Relaxed structures: Fm-3m VH2(111) on P63/mcm Sc5Ge3(0001)

7 cells of VH2(111) on 1 of Sc5Ge3(0001), with [12-3] along [11-20]; the film is strained by +1.3% and +1.3% in the plane and −0.7% along its normal. The learned potential PET-MAD placed the film on the substrate, for up to three pairs of terminations. DFT then relaxed up to 6 Å on each side of the interface, with the rest of the substrate held and the rest of the film rigid, and the same atoms of each slab alone.

The interface (12 Ge, 56 H, 20 Sc and 28 V atoms), relaxed in r2SCAN+rVV10:
116
Lattice="7.9262 0 0 -3.9631 6.8643 0 0 0 33.6" pbc="T T F"
Sc 3.968 2.29 6.679
Sc -0.002 4.581 6.678
Ge 4.763 0.001 7.957
Ge 1.585 2.742 7.953
Ge -2.378 4.123 7.96
Sc 1.927 0.001 8.312
Sc -0.96 1.669 8.315
Sc 3 5.195 8.316
Sc 3.963 2.288 9.57
Sc 0.001 4.576 9.569
Ge 3.107 0 11.042
Ge -1.552 2.69 11.04
Ge 2.412 4.175 11.042
Sc 6.011 0.001 11.111
Sc 0.961 1.663 11.108
Sc -3.002 5.205 11.108
Sc 3.967 2.279 12.549
Sc -0.007 4.574 12.501
Ge 4.806 0.016 13.998
Sc -0.965 1.675 13.974
Ge 1.57 2.682 13.993
Ge 5.504 4.155 13.995
Sc 2.985 5.177 13.954
Sc -2.024 6.856 13.969
Sc 0.003 4.577 15.389
Sc 3.962 2.291 15.632
Sc 6.002 0.033 16.735
Sc 0.987 1.66 16.733
Sc 4.895 5.185 16.733
Ge -1.469 2.8 16.837
Ge -0.803 6.732 16.843
Ge 2.265 4.192 16.852
H -0.002 0.006 18.128
H 0.616 2.797 18.469
V -0.003 4.574 18.454
H -1.858 4.939 18.469
H 1.232 6 18.466
H 2.723 1.152 18.566
H 5.562 1.787 18.566
H 3.595 3.938 18.567
V -0.63 1.583 19.115
V 2.905 5.54 19.121
V -2.282 6.625 19.121
V 4.384 0.615 19.184
V 2.313 2.757 19.181
V 5.189 3.493 19.18
H -1.003 3.294 19.632
H 1.617 4.354 19.637
H -0.618 6.087 19.64
H 6.183 0.273 19.724
H 1.1 1.378 19.727
H 3.964 2.287 19.716
H 4.6 5.232 19.727
H -0.574 1.63 20.922
H -0.008 4.582 20.864
H 2.831 5.567 20.926
H -2.28 6.553 20.924
H 4.516 0.654 20.955
H 2.258 2.624 20.954
H 5.087 3.605 20.953
V 6.22 0.333 21.492
V 1.126 1.315 21.499
V 3.959 2.295 21.517
V -1.141 3.27 21.454
V 1.695 4.256 21.46
V 4.521 5.245 21.498
V -0.579 6.213 21.462
H 7.917 0.012 22.081
H 2.821 0.98 22.084
H 5.663 1.967 22.082
H 0.559 2.953 22.058
H 3.387 3.938 22.082
H -1.706 4.904 22.063
H 1.122 5.888 22.062
H 6.211 0.331 23.308
H 1.116 1.311 23.308
H 3.947 2.292 23.308
H -1.149 3.272 23.308
H 1.682 4.253 23.308
H 4.513 5.234 23.308
H -0.583 6.214 23.308
V 7.909 0.005 23.88
V 2.813 0.986 23.88
V 5.644 1.966 23.88
V 0.549 2.947 23.88
V 3.38 3.927 23.88
V -1.716 4.908 23.88
V 1.115 5.889 23.88
H 4.512 0.657 24.468
H -0.583 1.638 24.468
H 2.248 2.618 24.468
H 5.079 3.599 24.468
H -0.017 4.58 24.468
H 2.814 5.56 24.468
H -2.281 6.541 24.468
H 2.813 0.977 25.707
H 5.643 1.957 25.707
H 0.548 2.938 25.707
H 3.379 3.919 25.707
H -1.717 4.899 25.707
H 1.114 5.88 25.707
H 3.945 6.86 25.707
V 4.513 0.649 26.21
V -0.583 1.63 26.21
V 2.248 2.611 26.21
V 5.079 3.591 26.21
V -0.017 4.572 26.21
V 2.814 5.553 26.21
V -2.281 6.533 26.21
H 6.212 0.321 26.959
H 1.117 1.302 26.959
H 3.947 2.283 26.959
H -1.148 3.263 26.959
H 1.683 4.244 26.959
H 4.514 5.224 26.959
H -0.582 6.205 26.959

The slab of P63/mcm Sc5Ge3(0001) alone (12 Ge and 20 Sc atoms), relaxed in r2SCAN+rVV10:
32
Lattice="7.9262 0 0 -3.9631 6.8643 0 0 0 24" pbc="T T F"
Sc 3.968 2.29 6.959
Sc -0.002 4.581 6.958
Ge 4.763 0.001 8.237
Ge 1.585 2.742 8.233
Ge -2.378 4.123 8.239
Sc 1.927 0.001 8.591
Sc -0.96 1.669 8.595
Sc 3 5.195 8.596
Sc 3.963 2.288 9.85
Sc 0.001 4.576 9.848
Ge 3.107 0 11.321
Ge -1.552 2.69 11.32
Ge 2.412 4.175 11.322
Sc 6.011 0.001 11.39
Sc 0.961 1.663 11.387
Sc -3.002 5.205 11.388
Sc 3.963 2.284 12.807
Sc -0.002 4.572 12.806
Sc -0.963 1.667 14.292
Ge 1.564 2.707 14.275
Ge 5.526 4.156 14.265
Sc 2.998 5.191 14.281
Sc -2.036 6.863 14.291
Ge 0.839 6.862 14.264
Sc 3.969 2.284 15.903
Sc -0.004 4.579 15.903
Ge 3.02 0.001 17.114
Sc 1.026 1.775 17.055
Ge -1.508 2.615 17.114
Ge 2.453 4.247 17.094
Sc -2.938 5.088 17.053
Sc 1.915 6.863 17.053

The strained slab of Fm-3m VH2(111) alone (56 H and 28 V atoms), relaxed in r2SCAN+rVV10:
84
Lattice="7.9262 0 0 -3.9631 6.8643 0 0 0 21.6" pbc="T T F"
H 2.846 0.978 6.5
H 5.677 1.959 6.5
H 0.581 2.94 6.5
H 3.412 3.92 6.5
H -1.683 4.901 6.5
H 1.147 5.881 6.5
H -3.948 6.862 6.5
V 4.543 0.65 7.293
V -0.552 1.631 7.293
V 2.279 2.612 7.293
V 5.109 3.592 7.292
V 0.014 4.573 7.293
V 2.844 5.553 7.293
V -2.251 6.534 7.293
H 6.241 0.325 7.782
H 1.146 1.305 7.782
H 3.977 2.286 7.782
H -1.119 3.267 7.782
H 1.712 4.247 7.782
H 4.543 5.228 7.782
H -0.553 6.208 7.782
H 4.528 0.655 9.031
H -0.567 1.635 9.031
H 2.263 2.616 9.031
H 5.094 3.596 9.031
H -0.001 4.577 9.031
H 2.829 5.558 9.031
H -2.266 6.538 9.031
V 6.227 0.329 9.595
V 1.131 1.309 9.595
V 3.962 2.29 9.595
V -1.133 3.271 9.595
V 1.698 4.251 9.595
V 4.528 5.232 9.595
V -0.567 6.212 9.595
H 0.001 0.002 10.18
H 2.832 0.982 10.18
H 5.663 1.963 10.18
H 0.568 2.944 10.18
H 3.398 3.924 10.18
H -1.697 4.905 10.18
H 1.134 5.886 10.18
H 6.224 0.323 11.418
H 1.129 1.304 11.418
H 3.96 2.284 11.418
H -1.136 3.265 11.418
H 1.695 4.246 11.418
H 4.526 5.226 11.418
H -0.569 6.207 11.418
V 2.827 0.978 11.989
V 5.657 1.959 11.989
V 0.562 2.939 11.989
V 3.393 3.92 11.989
V -1.703 4.901 11.989
V 1.128 5.881 11.989
V 3.959 6.862 11.989
H 4.526 0.65 12.578
H -0.57 1.63 12.578
H 2.261 2.611 12.578
H 5.092 3.591 12.578
H -0.004 4.572 12.578
H 2.827 5.553 12.578
H -2.268 6.533 12.578
H 2.826 0.969 13.817
H 5.656 1.95 13.817
H 0.561 2.93 13.817
H 3.392 3.911 13.817
H -1.704 4.892 13.817
H 1.127 5.872 13.817
H 3.958 6.853 13.817
V 4.526 0.642 14.32
V -0.57 1.623 14.32
V 2.261 2.603 14.32
V 5.092 3.584 14.32
V -0.003 4.564 14.32
V 2.827 5.545 14.32
V -2.268 6.526 14.32
H 6.225 0.314 15.069
H 1.13 1.294 15.069
H 3.961 2.275 15.069
H -1.135 3.256 15.069
H 1.696 4.236 15.069
H 4.527 5.217 15.069
H -0.569 6.197 15.069

The interface (12 Ge, 56 H, 20 Sc and 28 V atoms), relaxed in r2SCAN+rVV10:
116
Lattice="7.9262 0 0 -3.9631 6.8643 0 0 0 33.6" pbc="T T F"
Sc 2.086 0 6.842
Sc -1.043 1.807 6.846
Ge 1.497 2.592 6.847
Ge -2.465 4.269 6.849
Ge 4.931 0.001 6.856
Sc 2.921 5.061 6.853
Sc 3.961 2.291 8.036
Sc -0.001 4.574 8.035
Ge 3.101 0.001 9.633
Ge -1.549 2.685 9.635
Ge 2.415 4.181 9.639
Sc 5.989 0.002 9.655
Sc 0.972 1.681 9.651
Sc -2.992 5.186 9.655
Sc 3.963 2.288 11.079
Sc 0 4.576 11.079
Sc 1.91 0.006 12.545
Ge 4.819 0.007 12.508
Sc -0.939 1.665 12.57
Ge 1.573 2.72 12.597
Ge -2.381 4.158 12.638
Sc 3.011 5.187 12.577
Sc 3.912 2.157 14.038
Sc 0.092 4.715 14.041
Ge -1.525 2.697 15.131
Ge 2.391 4.083 15.478
Sc -2.98 5.265 15.526
Ge 3.233 0.045 15.772
Sc 2.093 6.838 15.845
Sc 1.003 1.613 15.857
Sc 4.315 2.568 16.891
Sc -0.235 4.312 16.901
H 0.85 0.921 18.004
H 4.27 4.631 18.012
H -1.405 2.875 18.135
H 2.018 6.801 18.074
H 1.284 3.938 18.277
H -0.86 5.631 18.326
H 3.667 1.871 18.558
V 2.524 0.472 18.782
V 3.714 6.411 18.752
V 0.31 2.508 18.969
V 2.995 3.599 19.027
V -2.086 4.343 19.001
V 5.557 1.506 19.089
V 0.844 5.57 19.071
H -2.575 6.055 19.418
H 4.226 0.299 19.516
H 7.221 1.128 19.479
H 1.98 2.125 19.497
H 2.559 5.24 19.484
H 4.73 3.1 19.589
H -0.307 4.136 19.589
H 2.519 0.527 20.64
H 3.673 6.415 20.663
H 5.303 1.519 20.842
H 0.258 2.479 20.774
H 3.09 3.442 20.794
H -1.996 4.469 20.791
H 0.816 5.41 20.83
V 4.181 0.182 21.345
V 7.029 1.167 21.313
V 1.957 2.126 21.332
V 2.545 5.096 21.332
V -2.569 6.12 21.298
V 4.789 3.169 21.365
V -0.304 4.1 21.366
H 0.808 0.851 21.903
H 3.653 1.832 21.91
H -1.439 2.801 21.936
H 1.406 3.774 21.928
H 4.24 4.81 21.918
H -0.894 5.744 21.92
H 1.946 6.724 21.917
H 4.214 0.194 23.154
H 7.045 1.175 23.154
H 1.949 2.155 23.154
H 4.78 3.136 23.154
H -0.315 4.117 23.154
H 2.515 5.097 23.154
H -2.58 6.078 23.154
V 0.816 0.849 23.725
V 3.647 1.83 23.725
V -1.449 2.811 23.725
V 1.382 3.791 23.725
V 4.213 4.772 23.725
V -0.882 5.752 23.725
V 1.948 6.733 23.725
H 2.515 0.521 24.314
H 5.346 1.501 24.314
H 0.25 2.482 24.314
H 3.081 3.463 24.314
H -2.014 4.443 24.314
H 0.816 5.424 24.314
H 3.647 6.404 24.314
H 0.815 0.84 25.553
H 3.646 1.821 25.553
H -1.45 2.802 25.553
H 1.381 3.782 25.553
H 4.212 4.763 25.553
H -0.883 5.744 25.553
H 1.947 6.724 25.553
V 2.515 0.513 26.056
V 5.346 1.494 26.056
V 0.251 2.474 26.056
V 3.081 3.455 26.056
V -2.014 4.436 26.056
V 0.817 5.416 26.056
V 3.648 6.397 26.056
H 4.215 0.185 26.805
H 7.045 1.166 26.805
H 1.95 2.146 26.805
H 4.781 3.127 26.805
H -0.315 4.107 26.805
H 2.516 5.088 26.805
H -2.579 6.069 26.805

The slab of P63/mcm Sc5Ge3(0001) alone (12 Ge and 20 Sc atoms), relaxed in r2SCAN+rVV10:
32
Lattice="7.9262 0 0 -3.9631 6.8643 0 0 0 24" pbc="T T F"
Sc 2.086 0 6.96
Ge 4.931 0.001 6.974
Sc -1.043 1.807 6.964
Ge 1.497 2.592 6.965
Ge -2.465 4.269 6.967
Sc 2.921 5.061 6.971
Sc 3.961 2.291 8.154
Sc -0.001 4.574 8.153
Ge 3.101 0.001 9.751
Sc 5.989 0.002 9.773
Sc 0.972 1.681 9.769
Ge -1.549 2.685 9.753
Ge 2.415 4.181 9.757
Sc -2.992 5.186 9.772
Sc 3.963 2.288 11.197
Sc 0 4.576 11.197
Sc 6.96 1.667 12.637
Sc -2.037 6.861 12.636
Ge 1.55 2.684 12.689
Ge 5.517 4.167 12.697
Sc 2.994 5.185 12.651
Ge 0.85 6.861 12.696
Sc 3.962 2.278 14.181
Sc -0.007 4.571 14.181
Sc 1.006 1.741 15.397
Sc 4.963 5.124 15.417
Sc 1.957 6.859 15.416
Ge 3.112 0 15.8
Ge -1.555 2.693 15.796
Ge 2.409 4.172 15.814
Sc 3.983 2.283 17.078
Sc -0.015 4.588 17.078

The interface (12 Ge, 56 H, 20 Sc and 28 V atoms), relaxed in r2SCAN+rVV10:
116
Lattice="7.9262 0 0 -3.9631 6.8643 0 0 0 34.56" pbc="T T F"
Sc 0 4.581 6.868
Ge 1.468 2.722 8.185
Ge -2.334 4.229 8.193
Ge 0.873 6.77 8.189
Sc 1.969 0.044 8.415
Sc 6.903 1.685 8.421
Sc 3.017 5.133 8.42
Sc 3.96 2.288 9.511
Sc 0.002 4.576 9.746
Ge 3.101 0.028 11.142
Ge 6.354 2.673 11.142
Ge 2.438 4.165 11.143
Sc 0.961 1.673 11.18
Sc -2.995 5.2 11.179
Sc 2.037 6.86 11.18
Sc 3.963 2.288 12.595
Sc 0 4.576 12.595
Sc 1.909 0.002 14.086
Sc -0.954 1.652 14.079
Ge 1.54 2.71 14.082
Ge -2.383 4.175 14.066
Sc 3.01 5.206 14.076
Ge 0.843 6.846 14.071
Sc 3.97 2.288 15.449
Sc -0.005 4.582 15.671
Ge 3.149 0.004 16.899
Ge -1.573 2.733 16.903
Ge 2.385 4.141 16.888
Sc 0.936 1.667 17.078
Sc -2.989 5.223 17.083
Sc 2.051 6.848 17.072
Sc 3.958 2.299 18.167
H 0.589 1.638 19.147
H 0.021 4.583 19.083
H 2.273 6.555 19.137
H -2.815 5.551 19.151
H 3.411 0.824 19.437
H 5.53 2.541 19.424
H 2.983 3.509 19.447
V -0.633 2.918 19.77
V 1.791 4.851 19.751
V -1.089 5.979 19.763
V 0.008 0.001 19.866
V 5.086 0.845 20.157
V 2.148 2.046 20.171
V 4.685 3.978 20.161
H 1.015 3.364 20.447
H -1.539 4.33 20.448
H 0.587 6.058 20.447
H 1.681 0.318 20.483
H 6.82 1.289 20.478
H 3.427 5.255 20.484
H 3.976 2.293 20.671
H -0.551 2.951 21.646
H 1.713 4.893 21.644
H -1.099 5.88 21.645
H -3.945 6.862 21.71
H 5.138 1.009 21.894
H 2.304 1.925 21.904
H 4.512 3.927 21.897
V 1.722 0.27 22.338
V 6.856 1.339 22.337
V 1.147 3.262 22.291
V -1.678 4.254 22.293
V 3.371 5.255 22.342
V 0.595 6.208 22.295
V 3.986 2.289 22.412
H 3.417 0.622 22.931
H 0.611 1.625 22.919
H 5.709 2.629 22.93
H 2.824 3.612 22.93
H 0.02 4.576 22.868
H -2.83 5.535 22.92
H 2.277 6.566 22.919
H 1.718 0.319 24.154
H 6.813 1.3 24.154
H 3.982 2.281 24.154
H 1.151 3.261 24.154
H -1.679 4.242 24.154
H 3.416 5.222 24.154
H 0.585 6.203 24.154
V 3.415 0.645 24.726
V 0.584 1.625 24.726
V 5.68 2.606 24.726
V 2.849 3.587 24.726
V 0.018 4.567 24.726
V -2.813 5.548 24.726
V 2.283 6.529 24.726
H 5.114 0.973 25.315
H 2.283 1.954 25.315
H -0.547 2.935 25.315
H 4.548 3.915 25.315
H 1.717 4.896 25.315
H -1.114 5.877 25.315
H -3.944 6.857 25.315
H 3.414 0.654 26.553
H 0.583 1.634 26.553
H 5.679 2.615 26.553
H 2.848 3.596 26.553
H 0.017 4.576 26.553
H -2.813 5.557 26.553
H 2.282 6.537 26.553
V 0.019 0 27.056
V 5.114 0.981 27.056
V 2.284 1.962 27.056
V -0.547 2.942 27.056
V 4.548 3.923 27.056
V 1.717 4.904 27.056
V -1.113 5.884 27.056
H 1.718 0.329 27.805
H 6.814 1.309 27.805
H 3.983 2.29 27.805
H 1.152 3.27 27.805
H -1.679 4.251 27.805
H 3.417 5.232 27.805
H 0.586 6.212 27.805

The slab of P63/mcm Sc5Ge3(0001) alone (12 Ge and 20 Sc atoms), relaxed in r2SCAN+rVV10:
32
Lattice="7.9262 0 0 -3.9631 6.8643 0 0 0 25.6" pbc="T T F"
Sc 0 4.581 7.067
Ge 1.468 2.722 8.384
Ge -2.334 4.229 8.392
Ge 0.873 6.77 8.388
Sc 1.969 0.044 8.615
Sc 6.903 1.685 8.621
Sc 3.017 5.133 8.62
Sc 3.96 2.288 9.71
Sc 0.002 4.576 9.946
Ge 3.101 0.028 11.341
Ge 6.354 2.673 11.341
Ge 2.438 4.165 11.342
Sc 0.961 1.673 11.379
Sc -2.995 5.2 11.379
Sc 2.037 6.86 11.38
Sc 3.963 2.288 12.795
Sc 0 4.576 12.795
Sc 1.938 0.004 14.242
Sc 6.949 1.674 14.246
Sc 2.999 5.179 14.239
Ge 1.529 2.695 14.275
Ge -2.386 4.182 14.278
Ge 0.855 6.844 14.278
Sc 3.962 2.288 15.675
Sc 0.001 4.578 15.875
Sc 0.983 1.751 16.983
Sc -2.932 5.144 16.994
Sc 1.958 6.831 16.993
Ge 3.091 0.06 17.27
Ge 6.329 2.638 17.27
Ge 2.48 4.161 17.292
Sc 3.971 2.284 18.554
